Relaxed surfaces of C4Hf3Be2 (R-3m)

Miller indices refer to the conventional cell with roughly a = 3.2 Å, c = 63.5 Å. A slab's termination, or an adsorbate's site, needn't be the most stable one. Unless it was free, the lattice is the bulk crystal's, which may come from another functional.

A (0 1 -1 14) slab (20 Be, 40 C and 30 Hf atoms), relaxed in r2SCAN:
90
Lattice="3.2373 0 0 0 24.8711 0 0 0 26.4942" pbc="T T F"
Be 0 0.471 7.907
C 1.619 21.137 8.101
Hf 0 22.789 8.142
C 1.619 24.416 8.098
C 1.619 17.86 8.213
Hf 0 19.514 8.202
Be 1.619 3.032 8.394
C 1.619 14.577 8.396
Hf 0 16.219 8.371
C 1.619 11.291 8.602
Hf 0 12.934 8.577
C 0 2.07 8.7
C 1.619 7.997 8.825
Hf 0 9.65 8.792
Hf 0 6.368 9.013
Be 1.619 1.071 9.139
C 1.619 4.669 9.093
Be 0 3.715 9.578
Be 1.619 23.917 9.971
C 0 19.635 10.425
Hf 1.619 21.247 10.415
C 0 22.939 10.364
Be 0 1.656 10.535
Hf 1.619 17.976 10.537
C 0 16.355 10.597
Hf 1.619 14.71 10.734
C 0 13.08 10.802
Hf 1.619 11.444 10.944
C 1.619 0.621 10.982
C 0 9.8 11.012
C 0 6.516 11.223
Hf 1.619 8.175 11.158
Hf 1.619 4.88 11.375
Be 0 24.486 11.407
C 0 3.216 11.479
Be 1.619 2.224 11.952
Be 0 22.44 12.238
Hf 0 19.765 12.747
C 1.619 21.453 12.685
Be 1.619 0.184 12.809
C 1.619 18.138 12.822
Hf 0 16.496 12.932
C 1.619 14.87 13.038
Hf 0 13.23 13.141
C 1.619 11.597 13.247
C 0 24.033 13.247
Hf 0 9.965 13.353
C 1.619 8.325 13.456
Hf 0 6.699 13.562
Hf 0 3.429 13.747
C 1.619 5.056 13.672
Be 1.619 23.01 13.685
C 1.619 1.741 13.809
Be 0 0.754 14.256
Be 1.619 20.971 14.543
C 0 19.979 15.015
Hf 1.619 18.315 15.119
Be 0 23.58 15.087
Hf 1.619 15.019 15.336
C 0 16.679 15.271
C 0 13.395 15.482
C 1.619 22.574 15.512
Hf 1.619 11.751 15.55
C 0 10.115 15.692
Hf 1.619 8.484 15.761
C 0 6.839 15.897
Hf 1.619 5.219 15.957
Be 0 21.538 15.959
C 0 0.255 16.13
Hf 1.619 1.948 16.079
C 0 3.56 16.069
Be 1.619 24.149 16.523
Be 0 19.479 16.917
C 1.619 18.526 17.402
Be 1.619 22.124 17.356
Hf 0 16.827 17.481
Hf 0 13.544 17.702
C 1.619 15.198 17.669
C 0 21.125 17.794
Hf 0 10.261 17.917
C 1.619 11.904 17.892
Hf 0 6.975 18.123
C 1.619 8.618 18.098
Be 1.619 20.162 18.101
Hf 0 3.68 18.292
C 1.619 5.334 18.281
Hf 0 0.405 18.352
C 1.619 2.057 18.393
C 1.619 23.65 18.396
Be 0 22.724 18.588

A (0001) slab (4 Be, 8 C and 6 Hf atoms), relaxed in r2SCAN with the first 9 atoms held:
18
Lattice="3.2373 0 0 -1.6187 2.8036 0 0 0 34.9143" pbc="T T F"
Hf 0 0 11.96
C 1.619 0.935 13.298
Hf 0 1.869 14.662
C 0 0 16
Hf 1.619 0.935 17.353
C 0 1.869 18.698
Hf 0 0 20.043
C 1.619 0.935 21.397
Hf 0 1.869 22.735
Be 0 0 7.669
C 1.619 0.935 8.088
Be 0 1.869 8.721
Be 1.619 0.935 9.992
C 0 1.869 10.571
C 0 0 24.089
Hf 1.619 0.935 25.439
C 0 1.869 26.834
Be 0 0 27.273

A (0 1 -1 11) slab (20 Be, 40 C and 30 Hf atoms), relaxed in r2SCAN with the first 31 atoms held:
90
Lattice="3.2373 0 0 1.6187 23.5174 0 0 0 27.3554" pbc="T T F"
Hf 1.619 17.344 11.534
Be 1.619 0.373 11.598
Be 3.237 3.015 11.843
C 3.237 15.731 11.789
Hf 1.619 14.106 12.038
C 3.237 12.488 12.291
Hf 1.619 10.869 12.543
Be 3.237 21.961 12.738
C 3.237 9.244 12.792
Be 3.237 1.085 12.983
Hf 1.619 7.631 13.048
C 3.237 5.997 13.292
C 1.619 21.023 13.322
Hf 1.619 4.385 13.548
C 1.619 0.116 13.551
Hf 3.237 19.365 13.555
C 3.237 2.727 13.781
C 1.619 17.753 13.811
Hf 3.237 16.118 14.055
Be 1.619 22.665 14.12
C 1.619 14.506 14.311
Be 1.619 1.789 14.364
Hf 3.237 12.88 14.56
C 1.619 11.262 14.812
Hf 3.237 9.644 15.065
C 1.619 8.018 15.314
Be 1.619 20.735 15.26
Be 3.237 23.377 15.505
Hf 3.237 6.406 15.569
C 1.619 4.771 15.814
C 3.237 19.797 15.843
Hf 1.619 13.146 7.553
C 3.237 11.734 7.674
Be 1.619 0.84 8.057
Hf 1.619 10.01 8.061
C 3.237 8.459 8.211
Be 3.237 3.449 8.26
C 1.619 23.459 8.358
Hf 1.619 6.818 8.566
Hf 3.237 21.852 8.604
C 1.619 2.526 8.659
C 3.237 5.164 8.786
C 1.619 20.219 8.766
Hf 3.237 18.645 9.052
Be 3.237 1.573 9.204
C 1.619 17.002 9.247
Be 1.619 4.256 9.367
Hf 3.237 15.45 9.524
C 1.619 13.736 9.62
Hf 3.237 12.098 10.047
C 1.619 10.468 10.215
Be 1.619 23.172 10.277
Be 1.619 2.303 10.528
Hf 3.237 8.849 10.546
C 1.619 7.214 10.732
C 3.237 22.24 10.795
C 3.237 1.32 11.089
Hf 3.237 5.59 11.057
Hf 1.619 20.583 11.063
C 1.619 3.951 11.294
C 3.237 18.977 11.253
Hf 3.237 3.174 16.037
C 1.619 22.429 16.009
Hf 1.619 18.154 16.07
C 1.619 1.509 16.301
C 3.237 16.532 16.365
Hf 1.619 14.888 16.565
Be 3.237 21.45 16.585
Be 3.237 0.584 16.821
C 3.237 13.274 16.866
Hf 1.619 11.633 17.071
C 3.237 10.015 17.385
Hf 1.619 8.349 17.715
C 3.237 6.679 17.835
Be 3.237 19.491 17.751
Be 1.619 22.18 17.9
Hf 1.619 5.123 18.045
C 3.237 3.514 18.322
C 1.619 18.596 18.32
C 3.237 21.233 18.447
Hf 1.619 1.908 18.498
Hf 3.237 16.903 18.549
C 3.237 0.295 18.738
Be 1.619 20.304 18.848
C 1.619 15.312 18.875
Be 3.237 22.918 19.048
Hf 3.237 13.68 19.05
C 1.619 12.122 19.389
Hf 3.237 10.489 19.598
C 1.619 9.116 19.826
